Relaxed structures: Fd-3m LaRh2(100) on P63/mcm Zr5Ge3(10-10)

3 cells of LaRh2(100) on 2 of Zr5Ge3(10-10), with [011] along [0001]; the film is strained by +3.7% and −0.4% in the plane and −2.1% along its normal. The learned potential PET-MAD placed the film on the substrate, for up to three pairs of terminations. DFT then relaxed up to 6 Å on each side of the interface, with the rest of the substrate held and the rest of the film rigid, and the same atoms of each slab alone.

The interface (24 Ge, 21 La, 42 Rh and 40 Zr atoms), relaxed in r2SCAN+rVV10:
127
Lattice="5.5944 0 0 0 16.1231 0 0 0 40.32" pbc="T T F"
Ge 4.195 2.456 7.169
Ge 1.397 5.614 7.169
Ge 4.195 10.518 7.169
Ge 1.397 13.675 7.169
Zr 0 0.009 7.518
Zr 2.799 0.002 7.519
Zr 0 8.07 7.518
Zr 2.799 8.063 7.519
Zr 1.401 3.02 8.035
Zr 4.196 5.054 8.023
Zr 1.401 11.081 8.035
Zr 4.196 13.116 8.023
Ge 1.399 0.918 9.834
Ge 4.197 7.144 9.832
Ge 1.399 8.98 9.834
Ge 4.197 15.206 9.832
Zr 4.194 2.017 9.879
Zr 1.397 6.045 9.878
Zr 4.194 10.079 9.879
Zr 1.397 14.106 9.878
Zr 1.397 3.014 11.616
Zr 4.194 5.05 11.615
Zr 1.397 11.075 11.616
Zr 4.194 13.111 11.615
Zr 0 0 12.179
Zr 2.797 0 12.179
Zr 0 8.062 12.179
Zr 2.797 8.062 12.179
Ge 4.196 2.468 12.56
Ge 1.399 5.594 12.56
Ge 4.196 10.529 12.56
Ge 1.399 13.656 12.56
Ge 1.399 1.563 14.126
Ge 4.196 6.498 14.126
Ge 1.399 9.625 14.126
Ge 4.196 14.56 14.126
Zr 0 4.031 14.507
Zr 2.797 4.031 14.507
Zr 0 12.092 14.507
Zr 2.797 12.092 14.507
Zr 4.194 0.997 15.044
Zr 1.4 7.066 15.043
Zr 4.21 9.085 15.045
Zr 1.384 15.101 15.044
Ge 4.223 3.045 16.814
Ge 1.375 5.02 16.813
Zr 1.417 10.052 16.795
Ge 4.265 11.172 16.817
Ge 1.327 13.014 16.816
Zr 4.175 14.134 16.795
Zr 1.398 1.972 16.851
Zr 4.198 6.093 16.851
Zr 4.158 9.156 18.737
Zr 1.431 15.031 18.736
Zr 4.157 1.111 18.93
Zr 1.432 6.955 18.93
Zr 0.008 4.032 19.027
Zr 2.802 4.035 18.975
Zr 2.795 12.094 18.953
Ge 1.352 9.675 19.468
Ge 4.235 14.516 19.468
Ge 1.264 1.546 19.623
Ge 4.323 6.515 19.627
Zr 5.591 12.098 20.689
Rh 2.771 8.054 21.05
Rh 2.816 0.022 21.051
Rh 2.592 5.445 21.15
Rh 2.922 10.763 21.143
Rh 2.658 13.436 21.14
Rh 2.961 2.637 21.156
La 5.493 8.929 22.048
La 0.086 15.268 22.049
La 5.573 4.045 22.1
Rh 1.489 1.405 23.05
Rh 4.08 6.669 23.048
Rh 1.322 12.073 22.965
Rh 4.26 12.13 22.961
Rh 4.238 1.37 23.068
Rh 1.332 6.712 23.072
La 2.78 4.04 23.968
La 2.723 9.441 23.956
La 2.853 14.762 23.956
Rh 0.031 0.038 24.942
Rh 0.017 2.705 24.907
Rh 5.552 5.37 24.905
Rh 5.538 8.038 24.945
Rh 5.566 10.75 24.867
Rh 0.008 13.45 24.87
La 2.801 1.339 25.846
La 2.767 6.739 25.847
La 2.785 12.101 25.885
Rh 1.386 4.04 26.759
Rh 4.183 4.04 26.757
Rh 1.386 9.414 26.759
Rh 4.183 9.415 26.757
Rh 1.386 14.789 26.759
Rh 4.183 14.789 26.757
La 5.58 1.35 27.669
La 5.58 6.724 27.669
La 5.58 12.099 27.669
Rh 2.784 0.008 28.636
Rh 2.785 2.685 28.63
Rh 2.784 5.383 28.636
Rh 2.785 8.059 28.63
Rh 2.784 10.757 28.636
Rh 2.785 13.433 28.63
La 5.578 4.036 29.533
La 5.578 9.41 29.533
La 5.578 14.785 29.533
Rh 1.391 1.348 30.532
Rh 4.175 1.345 30.537
Rh 1.391 6.723 30.532
Rh 4.175 6.72 30.537
Rh 1.391 12.097 30.532
Rh 4.175 12.094 30.537
La 2.779 4.027 31.278
La 2.779 9.402 31.278
La 2.779 14.776 31.278
Rh 5.58 2.756 32.289
Rh 5.583 5.306 32.279
Rh 5.58 8.131 32.289
Rh 5.583 10.681 32.279
Rh 5.58 13.505 32.289
Rh 5.583 16.055 32.279
La 2.77 1.337 33.137
La 2.77 6.711 33.137
La 2.77 12.086 33.137

The strained slab of Fd-3m LaRh2(100) alone (21 La and 42 Rh atoms), relaxed in r2SCAN+rVV10:
63
Lattice="5.5944 0 0 0 16.1231 0 0 0 25.6" pbc="T T F"
Rh 2.79 2.733 6.927
Rh 2.791 5.359 6.928
Rh 2.791 8.107 6.926
Rh 2.79 10.734 6.929
Rh 2.79 13.481 6.928
Rh 2.791 16.108 6.928
La 5.585 4.052 7.321
La 5.585 9.422 7.321
La 5.583 14.806 7.32
Rh 1.327 1.362 8.595
Rh 4.252 1.362 8.596
Rh 1.327 6.736 8.595
Rh 4.252 6.735 8.596
Rh 1.326 12.111 8.594
Rh 4.252 12.11 8.595
La 2.789 4.047 9.461
La 2.789 9.422 9.46
La 2.787 14.795 9.46
Rh 5.587 2.752 10.386
Rh 5.587 5.341 10.383
Rh 5.587 8.126 10.386
Rh 5.587 10.716 10.383
Rh 5.586 13.501 10.386
Rh 5.586 16.09 10.383
La 2.788 1.359 11.348
La 2.788 6.735 11.348
La 2.788 12.109 11.348
Rh 1.391 4.049 12.302
Rh 4.187 4.05 12.3
Rh 1.391 9.423 12.302
Rh 4.187 9.424 12.3
Rh 1.391 14.798 12.302
Rh 4.187 14.798 12.3
La 5.584 1.359 13.212
La 5.584 6.734 13.212
La 5.584 12.108 13.212
Rh 2.789 0.017 14.179
Rh 2.79 2.694 14.173
Rh 2.789 5.392 14.179
Rh 2.79 8.068 14.173
Rh 2.789 10.766 14.179
Rh 2.79 13.443 14.173
La 5.583 4.045 15.076
La 5.583 9.419 15.076
La 5.583 14.794 15.076
Rh 1.395 1.357 16.076
Rh 4.179 1.354 16.08
Rh 1.395 6.732 16.076
Rh 4.179 6.729 16.08
Rh 1.395 12.106 16.076
Rh 4.179 12.103 16.08
La 2.783 4.036 16.821
La 2.783 9.411 16.821
La 2.783 14.785 16.821
Rh 5.585 2.766 17.832
Rh 5.588 5.315 17.823
Rh 5.585 8.14 17.832
Rh 5.588 10.69 17.823
Rh 5.585 13.514 17.832
Rh 5.588 16.064 17.823
La 2.775 1.346 18.68
La 2.775 6.72 18.68
La 2.775 12.095 18.68

The interface (24 Ge, 21 La, 42 Rh and 40 Zr atoms), relaxed in r2SCAN+rVV10:
127
Lattice="5.5944 0 0 0 16.1231 0 0 0 40.32" pbc="T T F"
Zr 1.394 2.218 7.298
Ge 4.195 3.056 7.266
Ge 1.401 5.006 7.265
Zr 4.193 5.842 7.3
Zr 1.394 10.279 7.298
Ge 4.195 11.118 7.266
Ge 1.401 13.067 7.265
Zr 4.193 13.904 7.3
Zr 4.196 0.999 8.988
Zr 1.398 7.061 8.989
Zr 4.196 9.061 8.988
Zr 1.398 15.123 8.989
Zr 0 4.031 9.592
Zr 2.797 4.029 9.593
Zr 0 12.093 9.592
Zr 2.797 12.091 9.593
Ge 1.399 1.563 9.927
Ge 4.197 6.497 9.927
Ge 1.399 9.625 9.927
Ge 4.197 14.558 9.927
Ge 4.197 2.457 11.504
Ge 1.401 5.602 11.506
Ge 4.197 10.519 11.504
Ge 1.401 13.664 11.506
Zr 0 0 11.887
Zr 2.797 0 11.887
Zr 0 8.062 11.887
Zr 2.797 8.062 11.887
Zr 1.399 3.007 12.441
Zr 4.196 5.054 12.441
Zr 1.399 11.069 12.441
Zr 4.196 13.116 12.441
Ge 1.399 0.904 14.214
Zr 4.196 1.984 14.214
Zr 1.399 6.078 14.214
Ge 4.196 7.157 14.214
Ge 1.399 8.966 14.214
Zr 4.196 10.045 14.214
Zr 1.399 14.14 14.214
Ge 4.196 15.219 14.214
Zr 1.411 3.024 15.942
Zr 4.216 5.039 15.969
Zr 1.409 11.052 16.01
Zr 4.213 13.169 16.041
Zr 0.026 0.042 16.549
Zr 2.83 0 16.566
Zr 2.781 8.086 16.585
Zr 5.57 8.064 16.553
Ge 1.414 5.572 16.845
Ge 4.229 10.594 16.903
Ge 1.39 13.616 16.871
Ge 4.193 2.451 16.954
Ge 1.426 1.586 18.447
Ge 4.197 6.452 18.543
Ge 1.265 9.626 18.584
Ge 4.281 14.657 18.595
Zr 0.093 3.993 18.807
Zr 2.812 4.032 18.892
Zr 2.837 12.116 18.906
Zr 0.094 12.114 19.097
Zr 3.978 9.097 19.237
Zr 1.466 15.059 19.238
Zr 1.347 6.929 19.291
Zr 4.157 1.188 19.789
Rh 1.678 2.497 20.772
Rh 1.902 10.695 20.879
Rh 1.772 13.294 21.13
Rh 1.798 5.261 21.163
Rh 2.166 8.111 21.266
Rh 1.891 16.058 21.405
La 4.627 4.328 21.898
La 4.556 14.486 21.876
La 4.88 9.428 22.113
Rh 3.402 1.502 22.774
Rh 0.405 1.457 22.862
Rh 3.277 11.923 22.871
Rh 0.447 11.959 22.907
Rh 0.567 6.726 23.03
Rh 3.353 6.67 23.024
La 1.873 3.958 23.855
La 1.816 14.742 23.922
La 2.006 9.38 23.975
Rh 4.647 16.107 24.699
Rh 4.689 2.671 24.765
Rh 4.728 5.342 24.84
Rh 4.703 10.728 24.836
Rh 4.645 13.391 24.771
Rh 4.737 8.018 24.856
La 1.907 1.32 25.768
La 1.919 6.651 25.769
La 1.89 12.082 25.772
Rh 0.502 4.003 26.666
Rh 3.299 4.003 26.665
Rh 0.502 9.377 26.666
Rh 3.299 9.377 26.665
Rh 0.502 14.751 26.666
Rh 3.299 14.752 26.665
La 4.696 1.313 27.576
La 4.696 6.687 27.576
La 4.696 12.062 27.576
Rh 1.901 2.647 28.537
Rh 1.9 5.345 28.543
Rh 1.901 8.022 28.537
Rh 1.9 10.72 28.543
Rh 1.901 13.396 28.537
Rh 1.9 16.094 28.543
La 4.694 3.999 29.44
La 4.694 9.373 29.44
La 4.694 14.747 29.44
Rh 0.506 1.311 30.44
Rh 3.29 1.308 30.444
Rh 0.506 6.685 30.44
Rh 3.29 6.682 30.444
Rh 0.506 12.06 30.44
Rh 3.29 12.057 30.444
La 1.895 3.99 31.185
La 1.895 9.364 31.185
La 1.895 14.739 31.185
Rh 4.696 2.719 32.196
Rh 4.699 5.269 32.187
Rh 4.696 8.094 32.196
Rh 4.699 10.643 32.187
Rh 4.696 13.468 32.196
Rh 4.699 16.018 32.187
La 1.886 1.3 33.044
La 1.886 6.674 33.044
La 1.886 12.048 33.044

The interface (24 Ge, 21 La, 42 Rh and 40 Zr atoms), relaxed in r2SCAN+rVV10:
127
Lattice="5.5944 0 0 0 16.1231 0 0 0 40.32" pbc="T T F"
Zr 1.394 2.218 7.243
Ge 4.195 3.056 7.211
Ge 1.401 5.006 7.21
Zr 4.193 5.842 7.245
Zr 1.394 10.279 7.243
Ge 4.195 11.118 7.211
Ge 1.401 13.067 7.21
Zr 4.193 13.904 7.245
Zr 4.196 0.999 8.933
Zr 1.398 7.061 8.934
Zr 4.196 9.061 8.933
Zr 1.398 15.123 8.934
Zr 0 4.031 9.538
Zr 2.797 4.029 9.539
Zr 0 12.093 9.538
Zr 2.797 12.091 9.539
Ge 1.399 1.563 9.872
Ge 4.197 6.497 9.872
Ge 1.399 9.625 9.872
Ge 4.197 14.558 9.872
Ge 4.197 2.457 11.449
Ge 4.197 10.519 11.449
Ge 1.401 5.602 11.451
Ge 1.401 13.664 11.451
Zr 0 0 11.832
Zr 2.797 0 11.832
Zr 0 8.062 11.832
Zr 2.797 8.062 11.832
Zr 1.399 3.007 12.386
Zr 4.196 5.054 12.386
Zr 1.399 11.069 12.386
Zr 4.196 13.116 12.386
Ge 1.399 0.904 14.159
Zr 4.196 1.984 14.159
Zr 1.399 6.078 14.159
Ge 4.196 7.157 14.159
Ge 1.399 8.966 14.159
Zr 4.196 10.045 14.159
Zr 1.399 14.14 14.159
Ge 4.196 15.219 14.159
Zr 4.219 4.981 15.846
Zr 1.374 3.076 15.85
Zr 1.399 11.08 15.914
Zr 4.201 13.126 15.935
Zr 5.594 0.023 16.481
Zr 5.591 8.038 16.462
Zr 2.788 8.088 16.456
Zr 2.807 16.1 16.468
Ge 4.107 2.433 16.944
Ge 1.484 5.631 16.932
Ge 4.213 10.534 16.86
Ge 1.395 13.67 16.872
Ge 1.533 1.67 18.179
Ge 4.069 6.384 18.175
Ge 1.36 9.561 18.396
Ge 4.215 14.664 18.462
Zr 0.003 4.03 18.637
Zr 0.01 12.148 18.879
Zr 2.79 12.105 18.852
Zr 2.803 4.053 19.439
Zr 4.104 8.951 19.408
Zr 1.441 15.239 19.508
Zr 1.481 6.921 19.606
Zr 4.112 1.163 19.66
Rh 1.096 1.677 20.502
Rh 4.511 6.498 20.508
Rh 4.163 11.129 20.846
Rh 1.496 13.045 21.043
La 1.078 9.793 21.459
La 4.19 14.19 21.584
La 0.006 4.082 21.724
Rh 2.523 0.026 22.016
Rh 3.136 8.228 22.03
Rh 2.877 2.755 22.169
Rh 2.74 5.47 22.186
Rh 2.886 11.337 22.991
La 5.476 1.151 23.243
La 0.158 6.946 23.291
La 0.157 12.179 23.636
Rh 1.349 14.904 24.121
Rh 1.478 4.101 24.212
Rh 4.212 4.109 24.213
Rh 4.386 9.405 24.174
Rh 1.637 9.383 24.343
Rh 4.081 14.953 24.304
La 2.922 6.777 25.144
La 2.741 1.462 25.155
La 2.914 12.264 25.359
Rh 0.069 0.076 26.11
Rh 0.07 2.767 26.101
Rh 0.069 5.45 26.11
Rh 0.07 8.141 26.101
Rh 0.069 10.825 26.11
Rh 0.07 13.515 26.101
La 2.865 4.108 27.061
La 2.865 9.483 27.061
La 2.865 14.857 27.061
Rh 1.468 1.423 27.973
Rh 4.265 1.424 27.971
Rh 1.468 6.798 27.973
Rh 4.265 6.798 27.971
Rh 1.468 12.172 27.973
Rh 4.265 12.173 27.971
La 0.064 4.22 28.893
La 0.064 9.594 28.893
La 0.064 14.969 28.893
Rh 2.865 0.067 29.854
Rh 2.869 2.711 29.895
Rh 2.865 5.441 29.854
Rh 2.869 8.085 29.895
Rh 2.865 10.816 29.854
Rh 2.869 13.46 29.895
La 0.065 1.608 30.806
La 0.065 6.983 30.806
La 0.065 12.357 30.806
Rh 1.459 4.134 31.639
Rh 4.275 4.141 31.643
Rh 1.459 9.508 31.639
Rh 4.275 9.515 31.643
Rh 1.459 14.883 31.639
Rh 4.275 14.889 31.643
La 2.857 1.255 32.817
La 2.857 6.629 32.817
La 2.857 12.004 32.817
Rh 0.087 0.394 33.16
Rh 0.087 5.769 33.16
Rh 0.087 11.143 33.16

The strained slab of Fd-3m LaRh2(100) alone (21 La and 42 Rh atoms), relaxed in r2SCAN+rVV10:
63
Lattice="5.5944 0 0 0 16.1231 0 0 0 25.6" pbc="T T F"
Rh 1.058 1.139 6.72
Rh 4.592 6.501 6.696
Rh 4.606 11.931 6.671
La 5.533 4.283 6.939
La 5.434 9.668 6.908
La 5.538 15.117 6.912
Rh 2.89 0.133 8.244
Rh 2.701 2.789 8.169
Rh 2.969 8.17 8.175
Rh 2.817 10.889 8.248
Rh 3.016 13.546 8.178
Rh 2.771 5.511 8.251
La 0.23 6.903 9.141
La 0.274 12.28 9.122
La 5.456 1.532 9.175
Rh 1.335 4.148 9.963
Rh 4.193 4.163 9.994
Rh 1.408 9.522 9.961
Rh 4.275 9.547 9.996
Rh 1.495 14.906 9.994
Rh 4.355 14.907 9.972
La 2.754 1.465 10.926
La 2.932 6.841 10.919
La 2.966 12.217 10.92
Rh 0.055 0.114 11.888
Rh 0.056 2.805 11.878
Rh 0.055 5.488 11.888
Rh 0.056 8.179 11.878
Rh 0.055 10.863 11.888
Rh 0.056 13.554 11.878
La 2.851 4.146 12.839
La 2.851 9.521 12.839
La 2.851 14.895 12.839
Rh 4.251 1.462 13.749
Rh 4.251 6.837 13.749
Rh 4.251 12.211 13.749
Rh 1.454 1.462 13.75
Rh 1.454 6.836 13.75
Rh 1.454 12.21 13.75
La 0.05 4.258 14.671
La 0.05 9.632 14.671
La 0.05 15.007 14.671
Rh 2.851 0.105 15.632
Rh 2.851 5.48 15.632
Rh 2.851 10.854 15.632
Rh 2.855 2.749 15.673
Rh 2.855 8.124 15.673
Rh 2.855 13.498 15.673
La 0.051 1.647 16.584
La 0.051 7.021 16.584
La 0.051 12.395 16.584
Rh 1.445 4.172 17.416
Rh 4.261 4.179 17.42
Rh 1.445 9.546 17.416
Rh 4.261 9.553 17.42
Rh 1.445 14.921 17.416
Rh 4.261 14.928 17.42
La 2.844 1.293 18.595
La 2.844 6.668 18.595
La 2.844 12.042 18.595
Rh 0.074 0.433 18.938
Rh 0.074 5.807 18.938
Rh 0.074 11.181 18.938
